Relaxed structures from a DFT study of SiH2Cl adsorbed on Si/Ti-terminated C54-TiSi2(131) (axes a < b < c)

They can include metastable forms and reference structures, such as a clean host or a free molecule. Learned potentials proposed many of the starting structures, and made any amorphous part.

A slab (ClH2Si49Ti24), relaxed in rev-vdW-DF2 with the first 36 atoms held:
76
Lattice="11.2998 0 0 -0.3276 9.7828 0 0 0 25" pbc="T T F"
Ti 2.534 0.134 6.02
Si -0.004 1.211 6
Si 8.731 2.317 6.04
Ti 6.192 3.394 6.02
Si 3.653 4.472 6
Si 1.088 5.578 6.04
Ti 9.849 6.655 6.02
Si 7.311 7.733 6
Si 4.746 8.839 6.04
Si 6.667 0.95 6.575
Si 4.103 2.057 6.615
Ti 1.564 3.134 6.596
Si 10.325 4.211 6.575
Si 7.76 5.317 6.615
Ti 5.221 6.395 6.596
Si 2.682 7.472 6.575
Si 0.117 8.578 6.615
Ti 8.879 9.656 6.596
Si 4.083 0.167 8.302
Si 1.518 1.274 8.342
Ti 10.279 2.351 8.322
Si 7.74 3.428 8.302
Si 5.175 4.535 8.342
Ti 2.636 5.612 8.322
Si 0.098 6.689 8.302
Si 8.832 7.796 8.342
Ti 6.294 8.873 8.322
Si 8.189 1.013 8.918
Ti 5.651 2.09 8.898
Si 3.112 3.168 8.878
Si 0.547 4.274 8.918
Ti 9.308 5.351 8.898
Si 6.769 6.428 8.878
Si 4.204 7.535 8.918
Ti 1.666 8.612 8.898
Si 10.427 9.69 8.878
Si 5.64 0.203 10.598
Si 0.491 2.394 10.607
Si 4.163 5.655 10.622
Si 7.843 8.892 10.61
Ti 3.036 1.328 10.674
Si 9.238 3.53 10.695
Ti 6.7 4.588 10.671
Si 1.604 6.793 10.711
Ti 10.361 7.855 10.692
Ti 9.717 1.042 11.222
Si 7.221 2.146 11.186
Ti 2.083 4.3 11.223
Si 10.877 5.41 11.18
Ti 5.751 7.544 11.22
Si 3.242 8.676 11.208
Si 0.941 0.013 11.3
Si 4.608 3.259 11.279
Si 8.269 6.508 11.281
Si 4.754 1.196 12.699
Ti 7.156 0.242 12.854
Ti 10.757 3.554 12.892
Si 8.288 4.526 12.941
Ti 3.154 6.821 12.911
Si 1.861 2.46 12.957
Si 5.662 5.713 13.006
Si 0.708 7.86 12.964
Si 9.312 8.981 12.982
Si 3.618 4.38 13.417
Ti 2.64 0.107 13.54
Si 8.706 2.108 13.52
Si 1.065 5.407 13.506
Ti 9.863 6.518 13.457
Si 7.285 7.554 13.497
Si 11.189 1.079 13.551
Ti 6.114 3.17 13.557
Si 4.806 8.611 13.568
Si 3.764 2.284 14.726
H 3.466 0.719 15.164
H 5.33 2.379 15.188
Cl 2.961 3.005 16.549

A slab (ClH2Si49Ti24), relaxed in rev-vdW-DF2 with the first 36 atoms held:
76
Lattice="11.2998 0 0 -0.3276 9.7828 0 0 0 25" pbc="T T F"
Ti 2.534 0.134 6.02
Si -0.004 1.211 6
Si 8.731 2.317 6.04
Ti 6.192 3.394 6.02
Si 3.653 4.472 6
Si 1.088 5.578 6.04
Ti 9.849 6.655 6.02
Si 7.311 7.733 6
Si 4.746 8.839 6.04
Si 6.667 0.95 6.575
Si 4.103 2.057 6.615
Ti 1.564 3.134 6.596
Si 10.325 4.211 6.575
Si 7.76 5.317 6.615
Ti 5.221 6.395 6.596
Si 2.682 7.472 6.575
Si 0.117 8.578 6.615
Ti 8.879 9.656 6.596
Si 4.083 0.167 8.302
Si 1.518 1.274 8.342
Ti 10.279 2.351 8.322
Si 7.74 3.428 8.302
Si 5.175 4.535 8.342
Ti 2.636 5.612 8.322
Si 0.098 6.689 8.302
Si 8.832 7.796 8.342
Ti 6.294 8.873 8.322
Si 8.189 1.013 8.918
Ti 5.651 2.09 8.898
Si 3.112 3.168 8.878
Si 0.547 4.274 8.918
Ti 9.308 5.351 8.898
Si 6.769 6.428 8.878
Si 4.204 7.535 8.918
Ti 1.666 8.612 8.898
Si 10.427 9.69 8.878
Ti 3.036 1.328 10.628
Si 0.514 2.39 10.624
Si 4.166 5.653 10.615
Si 7.838 8.905 10.65
Si 5.619 0.231 10.654
Si 9.255 3.51 10.679
Ti 6.702 4.58 10.677
Si 1.605 6.784 10.694
Ti 10.366 7.854 10.686
Ti 9.742 1.04 11.21
Si 7.221 2.131 11.196
Ti 2.084 4.306 11.192
Si 10.884 5.404 11.184
Ti 5.75 7.535 11.217
Si 3.224 8.672 11.201
Si 0.96 0.005 11.305
Si 4.598 3.271 11.252
Si 8.274 6.507 11.271
Si 4.615 1.289 12.711
Si 1.98 2.474 12.949
Ti 10.782 3.535 12.894
Si 8.318 4.514 12.914
Ti 3.148 6.781 12.887
Si 0.699 7.831 12.938
Ti 7.07 0.289 12.971
Si 5.612 5.692 12.987
Si 9.316 9.007 12.999
Ti 9.861 6.518 13.444
Si 7.336 7.516 13.42
Si -0.024 1.051 13.513
Si 8.766 2.089 13.524
Ti 6.185 3.191 13.495
Si 3.584 4.295 13.497
Si 1.101 5.364 13.522
Si 4.729 8.617 13.461
Ti 2.6 0.034 13.574
Si 5.986 1.065 15.184
H 5.775 2.649 15.327
Cl 3.746 0.676 15.75
H 6.473 0.851 16.588

A slab (ClH2Si49Ti24), relaxed in rev-vdW-DF2 with the first 36 atoms held:
76
Lattice="11.2998 0 0 -0.3276 9.7828 0 0 0 25" pbc="T T F"
Ti 2.534 0.134 6.02
Si -0.004 1.211 6
Si 8.731 2.317 6.04
Ti 6.192 3.394 6.02
Si 3.653 4.472 6
Si 1.088 5.578 6.04
Ti 9.849 6.655 6.02
Si 7.311 7.733 6
Si 4.746 8.839 6.04
Si 6.667 0.95 6.575
Si 4.103 2.057 6.615
Ti 1.564 3.134 6.596
Si 10.325 4.211 6.575
Si 7.76 5.317 6.615
Ti 5.221 6.395 6.596
Si 2.682 7.472 6.575
Si 0.117 8.578 6.615
Ti 8.879 9.656 6.596
Si 4.083 0.167 8.302
Si 1.518 1.274 8.342
Ti 10.279 2.351 8.322
Si 7.74 3.428 8.302
Si 5.175 4.535 8.342
Ti 2.636 5.612 8.322
Si 0.098 6.689 8.302
Si 8.832 7.796 8.342
Ti 6.294 8.873 8.322
Si 8.189 1.013 8.918
Ti 5.651 2.09 8.898
Si 3.112 3.168 8.878
Si 0.547 4.274 8.918
Ti 9.308 5.351 8.898
Si 6.769 6.428 8.878
Si 4.204 7.535 8.918
Ti 1.666 8.612 8.898
Si 10.427 9.69 8.878
Si 0.522 2.389 10.634
Si 4.173 5.646 10.615
Si 7.832 8.917 10.623
Si 5.604 0.254 10.676
Ti 3.058 1.323 10.667
Si 9.251 3.514 10.677
Ti 6.702 4.591 10.663
Si 1.616 6.778 10.682
Ti 10.361 7.847 10.686
Ti 9.732 1.044 11.237
Si 7.221 2.15 11.176
Ti 2.084 4.298 11.236
Si 10.836 5.4 11.184
Ti 5.738 7.566 11.201
Si 3.24 8.668 11.175
Si 0.961 0 11.27
Si 4.608 3.266 11.275
Si 8.259 6.528 11.264
Ti 7.135 0.282 12.887
Si 4.685 1.281 12.89
Ti 10.787 3.521 12.929
Si 8.297 4.588 12.886
Ti 3.183 6.817 12.874
Si 0.671 7.834 12.945
Si 1.995 2.456 12.993
Si 5.657 5.739 12.965
Si 9.275 8.983 12.963
Ti 6.201 3.272 13.441
Si 1.158 5.44 13.383
Ti 2.238 9.775 13.444
Si 0.047 0.978 13.461
Si 8.661 2.17 13.467
Si 3.687 4.295 13.45
Ti 9.833 6.544 13.528
Si 7.251 7.584 13.468
Si 4.774 8.641 13.533
H 10.409 3.424 14.835
Si 0.227 4.464 15.236
Cl 10.236 6.139 15.968
H 0.744 3.979 16.548

A slab (ClH2Si49Ti24), relaxed in rev-vdW-DF2 with the first 36 atoms held:
76
Lattice="11.2998 0 0 -0.3276 9.7828 0 0 0 25" pbc="T T F"
Ti 2.534 0.134 6.02
Si -0.004 1.211 6
Si 8.731 2.317 6.04
Ti 6.192 3.394 6.02
Si 3.653 4.472 6
Si 1.088 5.578 6.04
Ti 9.849 6.655 6.02
Si 7.311 7.733 6
Si 4.746 8.839 6.04
Si 6.667 0.95 6.575
Si 4.103 2.057 6.615
Ti 1.564 3.134 6.596
Si 10.325 4.211 6.575
Si 7.76 5.317 6.615
Ti 5.221 6.395 6.596
Si 2.682 7.472 6.575
Si 0.117 8.578 6.615
Ti 8.879 9.656 6.596
Si 4.083 0.167 8.302
Si 1.518 1.274 8.342
Ti 10.279 2.351 8.322
Si 7.74 3.428 8.302
Si 5.175 4.535 8.342
Ti 2.636 5.612 8.322
Si 0.098 6.689 8.302
Si 8.832 7.796 8.342
Ti 6.294 8.873 8.322
Si 8.189 1.013 8.918
Ti 5.651 2.09 8.898
Si 3.112 3.168 8.878
Si 0.547 4.274 8.918
Ti 9.308 5.351 8.898
Si 6.769 6.428 8.878
Si 4.204 7.535 8.918
Ti 1.666 8.612 8.898
Si 10.427 9.69 8.878
Si 0.529 2.404 10.621
Si 4.175 5.641 10.632
Si 7.835 8.918 10.623
Si 5.598 0.243 10.682
Ti 3.055 1.314 10.666
Si 9.259 3.513 10.672
Ti 6.715 4.578 10.652
Si 1.615 6.767 10.681
Ti 10.347 7.863 10.655
Ti 9.738 1.05 11.186
Si 7.228 2.142 11.172
Si 10.868 5.42 11.167
Ti 5.766 7.549 11.172
Si 3.226 8.643 11.204
Si 0.958 0.012 11.26
Si 4.614 3.251 11.279
Ti 2.085 4.313 11.285
Si 8.263 6.52 11.262
Ti 7.146 0.29 12.882
Si 4.675 1.28 12.913
Ti 10.803 3.556 12.882
Si 8.338 4.539 12.89
Si 5.689 5.717 12.936
Si 0.575 7.901 12.923
Si 1.973 2.419 12.962
Ti 3.187 6.777 12.983
Si 9.283 9.018 12.976
Ti 6.224 3.247 13.448
Ti 9.832 6.536 13.429
Si 4.829 8.623 13.424
Si 11.196 1.079 13.491
Si 8.755 2.119 13.516
Si 3.74 4.226 13.456
Si 0.989 5.488 13.494
Si 7.277 7.587 13.468
Ti 2.228 9.761 13.548
H 3.407 6.847 14.937
Si 1.903 7.46 14.966
Cl 2.44 9.573 15.938
H 1.173 7.049 16.194
